Relaxed crystal structures

NpRu3B2 (P6/mmm), relaxed in r2SCAN:
{"group": "P6/mmm", "cell": {"a": 5.491, "c": 2.994}, "sites": [["Np", "1a", 0, 0, 0], ["Ru", "3g", 0.5, 0, 0.5], ["B", "2c", "1/3", "2/3", 0]]}

Ti3CoB2 (Amm2), relaxed in r2SCAN:
{"group": "Amm2", "cell": {"a": 3.024, "b": 3.193, "c": 14.332}, "sites": [["Ti", "2a", 0, 0, 0], ["Ti", "2b", 0.5, 0, 0.1728], ["Ti", "2b", 0.5, 0, 0.377], ["Co", "2a", 0, 0, 0.7796], ["B", "2b", 0.5, 0, 0.5531], ["B", "2a", 0, 0, 0.6187]]}

V3CoB2 (Amm2), relaxed in r2SCAN:
{"group": "Amm2", "cell": {"a": 2.949, "b": 3.006, "c": 13.627}, "sites": [["V", "2a", 0, 0, 0], ["V", "2b", 0.5, 0, 0.1753], ["V", "2b", 0.5, 0, 0.3834], ["Co", "2a", 0, 0, 0.7862], ["B", "2b", 0.5, 0, 0.5522], ["B", "2a", 0, 0, 0.6239]]}

V3CoB2 (Pmm2), relaxed in r2SCAN:
{"group": "Pmm2", "cell": {"a": 2.942, "b": 3, "c": 13.676}, "sites": [["V", "1a", 0, 0, 0], ["B", "1d", 0.5, 0.5, 0.0515], ["B", "1b", 0, 0.5, 0.1243], ["V", "1c", 0.5, 0, 0.1748], ["V", "1b", 0, 0.5, 0.2948], ["B", "1c", 0.5, 0, 0.3452], ["B", "1a", 0, 0, 0.4167], ["V", "1d", 0.5, 0.5, 0.4691], ["Co", "1a", 0, 0, 0.5774], ["V", "1d", 0.5, 0.5, 0.6785], ["Co", "1a", 0, 0, 0.786], ["V", "1d", 0.5, 0.5, 0.8825]]}

V3CoB2 (Amm2), relaxed in r2SCAN:
{"group": "Amm2", "cell": {"a": 2.95, "b": 3.004, "c": 40.771}, "sites": [["V", "2a", 0, 0, 0], ["B", "2b", 0.5, 0, 0.5172], ["B", "2a", 0, 0, 0.5417], ["V", "2b", 0.5, 0, 0.0586], ["V", "2a", 0, 0, 0.5987], ["B", "2b", 0.5, 0, 0.1156], ["B", "2a", 0, 0, 0.1401], ["V", "2b", 0.5, 0, 0.657], ["V", "2a", 0, 0, 0.1971], ["B", "2b", 0.5, 0, 0.714], ["B", "2a", 0, 0, 0.7384], ["V", "2b", 0.5, 0, 0.2557], ["V", "2a", 0, 0, 0.7949], ["Co", "2b", 0.5, 0, 0.3275], ["V", "2a", 0, 0, 0.8633], ["Co", "2b", 0.5, 0, 0.3941], ["Co", "2a", 0, 0, 0.9289], ["V", "2b", 0.5, 0, 0.4606]]}

V3CoB2 (Amm2), relaxed in PBE:
{"group": "Amm2", "cell": {"a": 2.962, "b": 3.027, "c": 40.468}, "sites": [["V", "2a", 0, 0, 0], ["B", "2b", 0.5, 0, 0.5171], ["B", "2a", 0, 0, 0.5418], ["V", "2b", 0.5, 0, 0.059], ["V", "2a", 0, 0, 0.5996], ["B", "2b", 0.5, 0, 0.1167], ["B", "2a", 0, 0, 0.1413], ["V", "2b", 0.5, 0, 0.6584], ["V", "2a", 0, 0, 0.1991], ["B", "2b", 0.5, 0, 0.7162], ["B", "2a", 0, 0, 0.7407], ["V", "2b", 0.5, 0, 0.2582], ["V", "2a", 0, 0, 0.7978], ["Co", "2b", 0.5, 0, 0.3302], ["V", "2a", 0, 0, 0.868], ["Co", "2b", 0.5, 0, 0.3945], ["Co", "2a", 0, 0, 0.9308], ["V", "2b", 0.5, 0, 0.4594]]}
